Relaxed structures from a DFT study of these cases:
- a 2-atom Co cluster on Mo(110)
- a single Co adatom on Mo(110)
- a 3-atom Co cluster on Mo(110)
- a 4-atom Co cluster on Mo(110)
- a 5-atom Co cluster on Mo(110)
- a 6-atom Co cluster on Mo(110)

They can include metastable forms and reference structures, such as a clean host or a free molecule. Learned potentials proposed many of the starting structures, and made any amorphous part.

A slab (Co4Mo96, net moment 5.8 μB), relaxed in RPBE with the first 48 atoms held:
100
Lattice="10.9981 -7.7769 0 7.3321 10.3691 0 0 0 25.4533" pbc="T T F"
Mo 7.332 -5.185 2.02
Mo 10.081 -5.185 2.02
Mo 3.667 -2.592 2.02
Mo 6.416 -2.592 2.02
Mo 9.165 -2.592 2.02
Mo 11.915 -2.592 2.02
Mo 0 0 2.02
Mo 2.749 0 2.02
Mo 5.499 0 2.02
Mo 8.248 0 2.02
Mo 10.998 0 2.02
Mo 13.748 0 2.02
Mo 1.833 2.592 2.02
Mo 4.583 2.592 2.02
Mo 7.332 2.592 2.02
Mo 10.081 2.592 2.02
Mo 12.832 2.592 2.02
Mo 15.581 2.592 2.02
Mo 3.667 5.185 2.02
Mo 6.416 5.185 2.02
Mo 9.165 5.185 2.02
Mo 11.915 5.185 2.02
Mo 5.499 7.777 2.02
Mo 8.248 7.777 2.02
Mo 9.165 -6.481 4.265
Mo 5.499 -3.889 4.265
Mo 8.248 -3.889 4.265
Mo 10.998 -3.889 4.265
Mo 1.833 -1.296 4.265
Mo 4.583 -1.296 4.265
Mo 7.332 -1.296 4.265
Mo 10.081 -1.296 4.265
Mo 12.832 -1.296 4.265
Mo 0.916 1.296 4.265
Mo 3.667 1.296 4.265
Mo 6.416 1.296 4.265
Mo 9.165 1.296 4.265
Mo 11.915 1.296 4.265
Mo 14.664 1.296 4.265
Mo 2.749 3.889 4.265
Mo 5.499 3.889 4.265
Mo 8.248 3.889 4.265
Mo 10.998 3.889 4.265
Mo 13.748 3.889 4.265
Mo 4.583 6.48 4.265
Mo 7.332 6.48 4.265
Mo 10.081 6.48 4.265
Mo 6.416 9.073 4.265
Mo 10.993 -7.773 6.513
Mo 7.332 -5.185 6.512
Mo 10.078 -5.181 6.515
Mo 3.672 -2.596 6.513
Mo 6.42 -2.595 6.515
Mo 9.171 -2.584 6.523
Mo 11.923 -2.596 6.527
Mo 2.739 -0.014 6.502
Mo 5.49 -0.014 6.502
Mo 8.242 0.007 6.527
Mo 10.998 0 6.548
Mo 13.754 -0.007 6.527
Mo 1.823 2.579 6.502
Mo 4.567 2.57 6.5
Mo 7.331 2.593 6.522
Mo 10.073 2.596 6.527
Mo 12.825 2.584 6.523
Mo 15.576 2.595 6.515
Mo 3.667 5.184 6.521
Mo 6.431 5.207 6.5
Mo 9.175 5.198 6.502
Mo 11.918 5.181 6.515
Mo 5.509 7.791 6.502
Mo 8.259 7.791 6.502
Mo 1.833 -1.296 8.643
Mo 9.149 -6.47 8.661
Mo 11.909 -6.479 8.655
Mo 5.515 -3.899 8.661
Mo 8.252 -3.883 8.663
Mo 10.992 -3.884 8.674
Mo 13.694 -3.941 8.728
Mo 4.586 -1.301 8.654
Mo 7.339 -1.3 8.674
Mo 10.091 -1.283 8.667
Mo 12.906 -1.349 8.744
Mo 15.613 -1.228 8.727
Mo 6.383 1.227 8.727
Mo 3.639 1.257 8.7
Mo 9.09 1.349 8.744
Mo 11.905 1.283 8.667
Mo 14.658 1.3 8.674
Mo 17.41 1.301 8.655
Mo 5.499 3.888 8.712
Mo 8.303 3.942 8.727
Mo 11.004 3.884 8.674
Mo 13.744 3.883 8.663
Mo 7.359 6.519 8.7
Mo 10.088 6.479 8.654
Co 7.058 2.788 10.503
Co 3.942 4.991 10.504
Co 4.577 2.585 10.554
Co 6.421 5.192 10.555

A slab (Co5Mo96, net moment 9.2 μB), relaxed in r2SCAN+rVV10 with the first 48 atoms held:
101
Lattice="10.8887 -7.6995 0 7.2591 10.266 0 0 0 25.2" pbc="T T F"
Mo 7.259 -5.133 2
Mo 9.981 -5.133 2
Mo 3.63 -2.566 2
Mo 6.352 -2.566 2
Mo 9.074 -2.566 2
Mo 11.796 -2.566 2
Mo 0 0 2
Mo 2.722 0 2
Mo 5.444 0 2
Mo 8.166 0 2
Mo 10.889 0 2
Mo 13.611 0 2
Mo 1.815 2.566 2
Mo 4.537 2.566 2
Mo 7.259 2.566 2
Mo 9.981 2.566 2
Mo 12.704 2.566 2
Mo 15.426 2.566 2
Mo 3.63 5.133 2
Mo 6.352 5.133 2
Mo 9.074 5.133 2
Mo 11.796 5.133 2
Mo 5.444 7.7 2
Mo 8.166 7.7 2
Mo 9.074 -6.416 4.223
Mo 5.444 -3.85 4.223
Mo 8.166 -3.85 4.223
Mo 10.889 -3.85 4.223
Mo 1.815 -1.283 4.223
Mo 4.537 -1.283 4.223
Mo 7.259 -1.283 4.223
Mo 9.981 -1.283 4.223
Mo 12.704 -1.283 4.223
Mo 0.907 1.283 4.223
Mo 3.63 1.283 4.223
Mo 6.352 1.283 4.223
Mo 9.074 1.283 4.223
Mo 11.796 1.283 4.223
Mo 14.518 1.283 4.223
Mo 2.722 3.85 4.223
Mo 5.444 3.85 4.223
Mo 8.166 3.85 4.223
Mo 10.889 3.85 4.223
Mo 13.611 3.85 4.223
Mo 4.537 6.416 4.223
Mo 7.259 6.416 4.223
Mo 9.981 6.416 4.223
Mo 6.352 8.983 4.223
Mo 7.258 -5.129 6.449
Mo 6.351 -2.563 6.449
Mo 11.79 -2.583 6.442
Mo 14.501 -2.581 6.421
Mo 0.007 0.009 6.446
Mo 2.72 -0.013 6.441
Mo 13.603 0.003 6.448
Mo 1.808 2.551 6.449
Mo 4.525 2.55 6.435
Mo 7.266 2.567 6.448
Mo 15.434 2.582 6.44
Mo 6.362 5.148 6.419
Mo 5.459 7.718 6.442
Mo 8.171 7.71 6.448
Mo 9.982 -5.129 6.453
Mo 9.072 -2.563 6.453
Mo 5.446 -0.003 6.455
Mo 8.166 0.01 6.462
Mo 10.893 -0.003 6.463
Mo 9.982 2.566 6.474
Mo 12.707 2.563 6.458
Mo 9.07 5.137 6.466
Mo 11.794 5.127 6.455
Mo 10.888 7.694 6.45
Mo 9.066 -6.407 8.58
Mo 8.155 -3.838 8.587
Mo 10.883 -3.839 8.587
Mo 4.55 -1.289 8.593
Mo 7.257 -1.276 8.588
Mo 9.981 -1.276 8.598
Mo 15.404 -1.274 8.579
Mo 3.627 1.246 8.609
Mo 0.915 1.285 8.58
Mo 6.333 1.286 8.639
Mo 9.07 1.295 8.589
Mo 14.548 1.353 8.631
Mo 5.484 3.827 8.575
Mo 10.889 3.836 8.59
Mo 13.602 3.856 8.601
Mo 9.983 6.409 8.6
Mo 12.709 6.411 8.582
Mo 6.379 9.012 8.632
Mo 9.076 8.97 8.579
Mo 12.663 -1.34 8.65
Mo 11.86 1.249 8.658
Mo 2.708 3.809 8.657
Mo 8.135 3.887 8.653
Mo 7.281 6.445 8.663
Co 13.805 -0.13 10.442
Co 4.399 2.862 10.485
Co 6.043 5.196 10.498
Co 5.41 7.566 10.454
Co 14.51 -2.478 10.573

A slab (Co5Mo96, net moment 9 μB), relaxed in r2SCAN+rVV10 with the first 48 atoms held:
101
Lattice="10.8887 -7.6995 0 7.2591 10.266 0 0 0 25.2" pbc="T T F"
Mo 7.259 -5.133 2
Mo 9.981 -5.133 2
Mo 3.63 -2.566 2
Mo 6.352 -2.566 2
Mo 9.074 -2.566 2
Mo 11.796 -2.566 2
Mo 0 0 2
Mo 2.722 0 2
Mo 5.444 0 2
Mo 8.166 0 2
Mo 10.889 0 2
Mo 13.611 0 2
Mo 1.815 2.566 2
Mo 4.537 2.566 2
Mo 7.259 2.566 2
Mo 9.981 2.566 2
Mo 12.704 2.566 2
Mo 15.426 2.566 2
Mo 3.63 5.133 2
Mo 6.352 5.133 2
Mo 9.074 5.133 2
Mo 11.796 5.133 2
Mo 5.444 7.7 2
Mo 8.166 7.7 2
Mo 9.074 -6.416 4.223
Mo 5.444 -3.85 4.223
Mo 8.166 -3.85 4.223
Mo 10.889 -3.85 4.223
Mo 1.815 -1.283 4.223
Mo 4.537 -1.283 4.223
Mo 7.259 -1.283 4.223
Mo 9.981 -1.283 4.223
Mo 12.704 -1.283 4.223
Mo 0.907 1.283 4.223
Mo 3.63 1.283 4.223
Mo 6.352 1.283 4.223
Mo 9.074 1.283 4.223
Mo 11.796 1.283 4.223
Mo 14.518 1.283 4.223
Mo 2.722 3.85 4.223
Mo 5.444 3.85 4.223
Mo 8.166 3.85 4.223
Mo 10.889 3.85 4.223
Mo 13.611 3.85 4.223
Mo 4.537 6.416 4.223
Mo 7.259 6.416 4.223
Mo 9.981 6.416 4.223
Mo 6.352 8.983 4.223
Mo 7.274 -5.129 6.434
Mo 9.986 -5.133 6.447
Mo 12.701 -5.132 6.449
Mo 3.634 -2.555 6.442
Mo 9.077 -2.57 6.449
Mo 2.719 0.002 6.447
Mo 5.434 -0.01 6.444
Mo 8.157 -0.013 6.441
Mo 10.876 -0.008 6.436
Mo 7.244 2.547 6.425
Mo 4.526 2.556 6.437
Mo 9.091 5.149 6.434
Mo 11.81 5.151 6.435
Mo 8.173 7.711 6.44
Mo 6.358 -2.567 6.452
Mo 11.804 -2.565 6.456
Mo 13.61 -0.002 6.481
Mo 16.329 -0.001 6.471
Mo 9.982 2.562 6.454
Mo 12.699 2.569 6.464
Mo 15.422 2.561 6.459
Mo 18.141 2.567 6.452
Mo 3.636 5.133 6.462
Mo 6.346 5.138 6.455
Mo 11.788 -6.417 8.58
Mo 8.187 -3.864 8.575
Mo 5.456 -3.849 8.58
Mo 10.89 -3.849 8.588
Mo 13.61 -3.847 8.596
Mo 1.805 -1.278 8.586
Mo 4.531 -1.272 8.571
Mo 7.267 -1.284 8.583
Mo 9.99 -1.292 8.579
Mo 12.716 -1.282 8.599
Mo 9.028 1.223 8.646
Mo 3.626 1.29 8.584
Mo 6.331 1.257 8.62
Mo 17.226 1.285 8.6
Mo 5.395 3.798 8.646
Mo 8.148 3.834 8.59
Mo 16.332 3.846 8.597
Mo 13.653 3.87 8.612
Mo 7.295 6.471 8.641
Mo 10.009 6.458 8.626
Mo 11.734 1.252 8.662
Mo 14.482 1.291 8.653
Mo 10.948 3.941 8.666
Mo 4.599 6.382 8.668
Co 12.375 2.706 10.426
Co 6.588 4.968 10.45
Co 9.092 5.014 10.448
Co 7.332 2.607 10.518
Co 9.838 2.696 10.467

A slab (Co5Mo96, net moment 8.5 μB), relaxed in r2SCAN+rVV10 with the first 48 atoms held:
101
Lattice="10.8887 -7.6995 0 7.2591 10.266 0 0 0 25.2" pbc="T T F"
Mo 7.259 -5.133 2
Mo 9.981 -5.133 2
Mo 3.63 -2.566 2
Mo 6.352 -2.566 2
Mo 9.074 -2.566 2
Mo 11.796 -2.566 2
Mo 0 0 2
Mo 2.722 0 2
Mo 5.444 0 2
Mo 8.166 0 2
Mo 10.889 0 2
Mo 13.611 0 2
Mo 1.815 2.566 2
Mo 4.537 2.566 2
Mo 7.259 2.566 2
Mo 9.981 2.566 2
Mo 12.704 2.566 2
Mo 15.426 2.566 2
Mo 3.63 5.133 2
Mo 6.352 5.133 2
Mo 9.074 5.133 2
Mo 11.796 5.133 2
Mo 5.444 7.7 2
Mo 8.166 7.7 2
Mo 9.074 -6.416 4.223
Mo 5.444 -3.85 4.223
Mo 8.166 -3.85 4.223
Mo 10.889 -3.85 4.223
Mo 1.815 -1.283 4.223
Mo 4.537 -1.283 4.223
Mo 7.259 -1.283 4.223
Mo 9.981 -1.283 4.223
Mo 12.704 -1.283 4.223
Mo 0.907 1.283 4.223
Mo 3.63 1.283 4.223
Mo 6.352 1.283 4.223
Mo 9.074 1.283 4.223
Mo 11.796 1.283 4.223
Mo 14.518 1.283 4.223
Mo 2.722 3.85 4.223
Mo 5.444 3.85 4.223
Mo 8.166 3.85 4.223
Mo 10.889 3.85 4.223
Mo 13.611 3.85 4.223
Mo 4.537 6.416 4.223
Mo 7.259 6.416 4.223
Mo 9.981 6.416 4.223
Mo 6.352 8.983 4.223
Mo 9.972 -5.127 6.445
Mo 6.352 -2.567 6.448
Mo 9.07 -2.562 6.449
Mo 11.784 -2.576 6.433
Mo 0.009 0.013 6.43
Mo 2.731 -0.006 6.446
Mo 5.45 -0.002 6.449
Mo 1.805 2.553 6.429
Mo 4.532 2.551 6.433
Mo 15.431 2.582 6.433
Mo 3.619 5.119 6.441
Mo 14.513 5.135 6.449
Mo 5.454 7.714 6.441
Mo 8.179 7.709 6.434
Mo 10.892 7.695 6.449
Mo 8.173 0.009 6.458
Mo 10.896 -0.001 6.463
Mo 13.613 -0.002 6.466
Mo 7.255 2.573 6.463
Mo 9.981 2.567 6.484
Mo 12.707 2.56 6.463
Mo 6.35 5.135 6.466
Mo 9.066 5.134 6.463
Mo 11.79 5.124 6.458
Mo 9.062 -6.403 8.583
Mo 8.15 -3.838 8.587
Mo 10.873 -3.843 8.583
Mo 1.831 -1.29 8.583
Mo 4.553 -1.295 8.587
Mo 7.262 -1.28 8.583
Mo 9.98 -1.279 8.598
Mo 12.652 -1.335 8.643
Mo 0.907 1.283 8.552
Mo 3.642 1.27 8.583
Mo 6.356 1.283 8.598
Mo 9.082 1.295 8.59
Mo 14.55 1.349 8.643
Mo 2.674 3.782 8.577
Mo 5.413 3.784 8.643
Mo 10.88 3.838 8.59
Mo 13.606 3.85 8.598
Mo 9.983 6.412 8.598
Mo 12.701 6.413 8.583
Mo 7.311 6.468 8.642
Mo 6.4 9.051 8.577
Mo 11.873 1.228 8.676
Mo 8.089 3.904 8.676
Mo 4.537 6.416 8.677
Co 3.556 5.028 10.428
Co 5.519 7.804 10.428
Co 13.903 -0.206 10.497
Co 6.06 5.339 10.497
Co 4.537 6.416 11.984

A slab (Co5Mo96, net moment 7.1 μB), relaxed in RPBE with the first 48 atoms held:
101
Lattice="10.9981 -7.7769 0 7.3321 10.3691 0 0 0 25.4533" pbc="T T F"
Mo 7.332 -5.185 2.02
Mo 10.081 -5.185 2.02
Mo 3.667 -2.592 2.02
Mo 6.416 -2.592 2.02
Mo 9.165 -2.592 2.02
Mo 11.915 -2.592 2.02
Mo 0 0 2.02
Mo 2.749 0 2.02
Mo 5.499 0 2.02
Mo 8.248 0 2.02
Mo 10.998 0 2.02
Mo 13.748 0 2.02
Mo 1.833 2.592 2.02
Mo 4.583 2.592 2.02
Mo 7.332 2.592 2.02
Mo 10.081 2.592 2.02
Mo 12.832 2.592 2.02
Mo 15.581 2.592 2.02
Mo 3.667 5.185 2.02
Mo 6.416 5.185 2.02
Mo 9.165 5.185 2.02
Mo 11.915 5.185 2.02
Mo 5.499 7.777 2.02
Mo 8.248 7.777 2.02
Mo 9.165 -6.481 4.265
Mo 5.499 -3.889 4.265
Mo 8.248 -3.889 4.265
Mo 10.998 -3.889 4.265
Mo 1.833 -1.296 4.265
Mo 4.583 -1.296 4.265
Mo 7.332 -1.296 4.265
Mo 10.081 -1.296 4.265
Mo 12.832 -1.296 4.265
Mo 0.916 1.296 4.265
Mo 3.667 1.296 4.265
Mo 6.416 1.296 4.265
Mo 9.165 1.296 4.265
Mo 11.915 1.296 4.265
Mo 14.664 1.296 4.265
Mo 2.749 3.889 4.265
Mo 5.499 3.889 4.265
Mo 8.248 3.889 4.265
Mo 10.998 3.889 4.265
Mo 13.748 3.889 4.265
Mo 4.583 6.48 4.265
Mo 7.332 6.48 4.265
Mo 10.081 6.48 4.265
Mo 6.416 9.073 4.265
Mo 7.33 -5.182 6.514
Mo 10.079 -5.18 6.515
Mo 6.415 -2.589 6.515
Mo 9.162 -2.589 6.52
Mo 11.907 -2.608 6.501
Mo 0.011 0.012 6.504
Mo 2.75 -0.016 6.502
Mo 5.499 -0.001 6.524
Mo 8.247 0.012 6.529
Mo 11.008 -0.007 6.534
Mo 13.744 -0.003 6.52
Mo 1.825 2.572 6.507
Mo 4.569 2.575 6.505
Mo 7.331 2.599 6.522
Mo 10.08 2.591 6.543
Mo 12.839 2.584 6.526
Mo 15.59 2.607 6.505
Mo 3.652 5.164 6.495
Mo 6.427 5.203 6.491
Mo 9.16 5.19 6.53
Mo 11.911 5.176 6.523
Mo 5.516 7.803 6.5
Mo 8.257 7.792 6.507
Mo 11 7.771 6.516
Mo 0.919 1.29 8.647
Mo 9.153 -6.473 8.655
Mo 8.232 -3.877 8.666
Mo 10.994 -3.882 8.659
Mo 13.699 -3.934 8.726
Mo 12.801 -1.358 8.748
Mo 1.839 -1.3 8.651
Mo 4.591 -1.304 8.673
Mo 7.331 -1.285 8.663
Mo 10.088 -1.293 8.676
Mo 15.568 -1.283 8.674
Mo 3.66 1.254 8.706
Mo 6.396 1.305 8.723
Mo 9.156 1.31 8.664
Mo 11.983 1.259 8.739
Mo 14.692 1.358 8.734
Mo 5.522 3.856 8.709
Mo 8.204 3.933 8.732
Mo 10.999 3.869 8.665
Mo 13.741 3.889 8.677
Mo 7.364 6.52 8.734
Mo 10.08 6.477 8.675
Mo 12.839 6.472 8.66
Mo 6.442 9.108 8.707
Co 13.962 -0.156 10.525
Co 4.37 2.818 10.493
Co 5.466 7.724 10.547
Co 3.729 5.224 10.585
Co 6.149 5.332 10.557

A slab (Co5Mo96, net moment 6.1 μB), relaxed in RPBE with the first 48 atoms held:
101
Lattice="10.9981 -7.7769 0 7.3321 10.3691 0 0 0 25.4533" pbc="T T F"
Mo 7.332 -5.185 2.02
Mo 10.081 -5.185 2.02
Mo 3.667 -2.592 2.02
Mo 6.416 -2.592 2.02
Mo 9.165 -2.592 2.02
Mo 11.915 -2.592 2.02
Mo 0 0 2.02
Mo 2.749 0 2.02
Mo 5.499 0 2.02
Mo 8.248 0 2.02
Mo 10.998 0 2.02
Mo 13.748 0 2.02
Mo 1.833 2.592 2.02
Mo 4.583 2.592 2.02
Mo 7.332 2.592 2.02
Mo 10.081 2.592 2.02
Mo 12.832 2.592 2.02
Mo 15.581 2.592 2.02
Mo 3.667 5.185 2.02
Mo 6.416 5.185 2.02
Mo 9.165 5.185 2.02
Mo 11.915 5.185 2.02
Mo 5.499 7.777 2.02
Mo 8.248 7.777 2.02
Mo 9.165 -6.481 4.265
Mo 5.499 -3.889 4.265
Mo 8.248 -3.889 4.265
Mo 10.998 -3.889 4.265
Mo 1.833 -1.296 4.265
Mo 4.583 -1.296 4.265
Mo 7.332 -1.296 4.265
Mo 10.081 -1.296 4.265
Mo 12.832 -1.296 4.265
Mo 0.916 1.296 4.265
Mo 3.667 1.296 4.265
Mo 6.416 1.296 4.265
Mo 9.165 1.296 4.265
Mo 11.915 1.296 4.265
Mo 14.664 1.296 4.265
Mo 2.749 3.889 4.265
Mo 5.499 3.889 4.265
Mo 8.248 3.889 4.265
Mo 10.998 3.889 4.265
Mo 13.748 3.889 4.265
Mo 4.583 6.48 4.265
Mo 7.332 6.48 4.265
Mo 10.081 6.48 4.265
Mo 6.416 9.073 4.265
Mo 10.073 -5.178 6.512
Mo 6.415 -2.592 6.511
Mo 9.161 -2.587 6.515
Mo 11.903 -2.605 6.499
Mo 0.01 0.014 6.493
Mo 2.758 -0.006 6.512
Mo 5.505 -0.002 6.515
Mo 8.256 0.01 6.522
Mo 11.01 -0.004 6.531
Mo 13.753 -0.003 6.532
Mo 1.823 2.578 6.493
Mo 4.574 2.577 6.499
Mo 7.324 2.602 6.531
Mo 12.839 2.582 6.531
Mo 15.589 2.607 6.499
Mo 3.652 5.164 6.501
Mo 6.411 5.188 6.532
Mo 9.153 5.189 6.531
Mo 11.907 5.174 6.522
Mo 14.658 5.186 6.515
Mo 5.513 7.797 6.501
Mo 8.26 7.79 6.499
Mo 11.002 7.772 6.515
Mo 10.082 2.592 6.551
Mo 0.917 1.296 8.629
Mo 9.157 -6.468 8.657
Mo 8.23 -3.875 8.664
Mo 10.983 -3.885 8.657
Mo 12.775 -1.355 8.735
Mo 1.848 -1.3 8.657
Mo 4.601 -1.309 8.664
Mo 7.335 -1.292 8.659
Mo 10.076 -1.292 8.673
Mo 3.674 1.283 8.657
Mo 6.421 1.292 8.673
Mo 9.175 1.309 8.664
Mo 14.701 1.368 8.735
Mo 2.701 3.82 8.666
Mo 5.462 3.816 8.735
Mo 10.989 3.875 8.664
Mo 13.742 3.892 8.673
Mo 7.388 6.54 8.735
Mo 10.087 6.477 8.673
Mo 12.828 6.477 8.659
Mo 6.464 9.142 8.666
Mo 12.004 1.233 8.754
Mo 8.159 3.952 8.754
Mo 4.582 6.481 8.754
Co 3.608 5.102 10.518
Co 5.557 7.859 10.518
Co 14.096 -0.247 10.552
Co 6.067 5.431 10.553
Co 4.582 6.481 12.094

A slab (Co6Mo96, net moment 11.4 μB), relaxed in r2SCAN+rVV10 with the first 48 atoms held:
102
Lattice="10.8887 -7.6995 0 7.2591 10.266 0 0 0 25.2" pbc="T T F"
Mo 7.259 -5.133 2
Mo 9.981 -5.133 2
Mo 3.63 -2.566 2
Mo 6.352 -2.566 2
Mo 9.074 -2.566 2
Mo 11.796 -2.566 2
Mo 0 0 2
Mo 2.722 0 2
Mo 5.444 0 2
Mo 8.166 0 2
Mo 10.889 0 2
Mo 13.611 0 2
Mo 1.815 2.566 2
Mo 4.537 2.566 2
Mo 7.259 2.566 2
Mo 9.981 2.566 2
Mo 12.704 2.566 2
Mo 15.426 2.566 2
Mo 3.63 5.133 2
Mo 6.352 5.133 2
Mo 9.074 5.133 2
Mo 11.796 5.133 2
Mo 5.444 7.7 2
Mo 8.166 7.7 2
Mo 9.074 -6.416 4.223
Mo 5.444 -3.85 4.223
Mo 8.166 -3.85 4.223
Mo 10.889 -3.85 4.223
Mo 1.815 -1.283 4.223
Mo 4.537 -1.283 4.223
Mo 7.259 -1.283 4.223
Mo 9.981 -1.283 4.223
Mo 12.704 -1.283 4.223
Mo 0.907 1.283 4.223
Mo 3.63 1.283 4.223
Mo 6.352 1.283 4.223
Mo 9.074 1.283 4.223
Mo 11.796 1.283 4.223
Mo 14.518 1.283 4.223
Mo 2.722 3.85 4.223
Mo 5.444 3.85 4.223
Mo 8.166 3.85 4.223
Mo 10.889 3.85 4.223
Mo 13.611 3.85 4.223
Mo 4.537 6.416 4.223
Mo 7.259 6.416 4.223
Mo 9.981 6.416 4.223
Mo 6.352 8.983 4.223
Mo 7.269 -5.126 6.44
Mo 9.982 -5.134 6.447
Mo 3.638 -2.553 6.445
Mo 6.359 -2.56 6.446
Mo 9.077 -2.567 6.449
Mo 2.719 0.001 6.449
Mo 5.436 -0.006 6.447
Mo 8.157 -0.012 6.445
Mo 10.879 -0.01 6.444
Mo 7.247 2.548 6.431
Mo 1.815 2.567 6.447
Mo 4.527 2.559 6.441
Mo 9.972 2.551 6.427
Mo 9.084 5.149 6.427
Mo 11.809 5.152 6.431
Mo 8.176 7.71 6.444
Mo 11.804 -2.567 6.453
Mo 13.613 0 6.477
Mo 16.331 0 6.477
Mo 12.706 2.559 6.455
Mo 15.417 2.564 6.463
Mo 18.14 2.567 6.453
Mo 3.638 5.136 6.464
Mo 6.349 5.14 6.454
Mo 11.786 -6.409 8.585
Mo 8.172 -3.865 8.581
Mo 10.899 -3.857 8.585
Mo 5.46 -3.833 8.626
Mo 13.612 -3.844 8.598
Mo 1.807 -1.269 8.585
Mo 4.535 -1.279 8.583
Mo 7.26 -1.288 8.582
Mo 9.989 -1.297 8.584
Mo 12.72 -1.282 8.599
Mo 9.038 1.224 8.647
Mo 11.739 1.234 8.64
Mo 3.623 1.298 8.583
Mo 6.335 1.265 8.626
Mo 17.224 1.282 8.599
Mo 5.4 3.806 8.645
Mo 8.14 3.832 8.588
Mo 16.331 3.844 8.599
Mo 10.915 3.867 8.588
Mo 13.657 3.895 8.646
Mo 7.316 6.464 8.638
Mo 10.018 6.475 8.647
Mo 14.465 1.316 8.666
Mo 4.591 6.383 8.667
Co 7.41 2.611 10.547
Co 9.882 2.715 10.492
Co 12.416 2.739 10.466
Co 6.64 4.958 10.469
Co 9.168 4.991 10.488
Co 11.643 5.087 10.549

A slab (Co6Mo96, net moment 10.4 μB), relaxed in r2SCAN+rVV10 with the first 48 atoms held:
102
Lattice="10.8887 -7.6995 0 7.2591 10.266 0 0 0 25.2" pbc="T T F"
Mo 7.259 -5.133 2
Mo 9.981 -5.133 2
Mo 3.63 -2.566 2
Mo 6.352 -2.566 2
Mo 9.074 -2.566 2
Mo 11.796 -2.566 2
Mo 0 0 2
Mo 2.722 0 2
Mo 5.444 0 2
Mo 8.166 0 2
Mo 10.889 0 2
Mo 13.611 0 2
Mo 1.815 2.566 2
Mo 4.537 2.566 2
Mo 7.259 2.566 2
Mo 9.981 2.566 2
Mo 12.704 2.566 2
Mo 15.426 2.566 2
Mo 3.63 5.133 2
Mo 6.352 5.133 2
Mo 9.074 5.133 2
Mo 11.796 5.133 2
Mo 5.444 7.7 2
Mo 8.166 7.7 2
Mo 9.074 -6.416 4.223
Mo 5.444 -3.85 4.223
Mo 8.166 -3.85 4.223
Mo 10.889 -3.85 4.223
Mo 1.815 -1.283 4.223
Mo 4.537 -1.283 4.223
Mo 7.259 -1.283 4.223
Mo 9.981 -1.283 4.223
Mo 12.704 -1.283 4.223
Mo 0.907 1.283 4.223
Mo 3.63 1.283 4.223
Mo 6.352 1.283 4.223
Mo 9.074 1.283 4.223
Mo 11.796 1.283 4.223
Mo 14.518 1.283 4.223
Mo 2.722 3.85 4.223
Mo 5.444 3.85 4.223
Mo 8.166 3.85 4.223
Mo 10.889 3.85 4.223
Mo 13.611 3.85 4.223
Mo 4.537 6.416 4.223
Mo 7.259 6.416 4.223
Mo 9.981 6.416 4.223
Mo 6.352 8.983 4.223
Mo 7.269 -5.116 6.432
Mo 9.99 -5.14 6.445
Mo 6.35 -2.553 6.438
Mo 9.065 -2.578 6.43
Mo 11.792 -2.581 6.437
Mo 2.723 -0.004 6.449
Mo 5.441 0.006 6.449
Mo 8.155 -0.01 6.44
Mo 10.88 -0.015 6.444
Mo 9.973 2.549 6.439
Mo 1.82 2.565 6.447
Mo 12.711 2.578 6.439
Mo 15.434 2.578 6.434
Mo 11.806 5.149 6.433
Mo 3.627 -2.564 6.457
Mo 14.514 -2.558 6.465
Mo 13.612 0.002 6.462
Mo 16.326 0.003 6.467
Mo 4.541 2.575 6.455
Mo 7.264 2.564 6.466
Mo 6.352 5.135 6.479
Mo 9.07 5.128 6.455
Mo 8.164 7.689 6.459
Mo 7.264 10.261 6.45
Mo 9.094 -6.423 8.581
Mo 10.905 -3.865 8.582
Mo 5.43 -3.832 8.622
Mo 8.165 -3.848 8.554
Mo 4.521 -1.279 8.597
Mo 7.24 -1.284 8.578
Mo 9.936 -1.348 8.586
Mo 12.676 -1.347 8.65
Mo 9.03 1.238 8.649
Mo 0.929 1.273 8.591
Mo 3.624 1.288 8.582
Mo 6.35 1.289 8.598
Mo 11.802 1.263 8.646
Mo 14.559 1.342 8.646
Mo 2.732 3.85 8.6
Mo 5.444 3.865 8.589
Mo 10.872 3.892 8.625
Mo 13.68 3.917 8.6
Mo 7.261 6.407 8.589
Mo 9.996 6.419 8.636
Mo 6.351 8.983 8.597
Mo 9.071 8.978 8.586
Mo 15.349 -1.232 8.674
Mo 8.218 3.807 8.661
Co 10.794 -0.069 10.434
Co 13.287 0.269 10.506
Co 10.29 2.395 10.508
Co 12.667 2.759 10.458
Co 11.799 5.005 10.542
Co 11.786 1.319 12.011
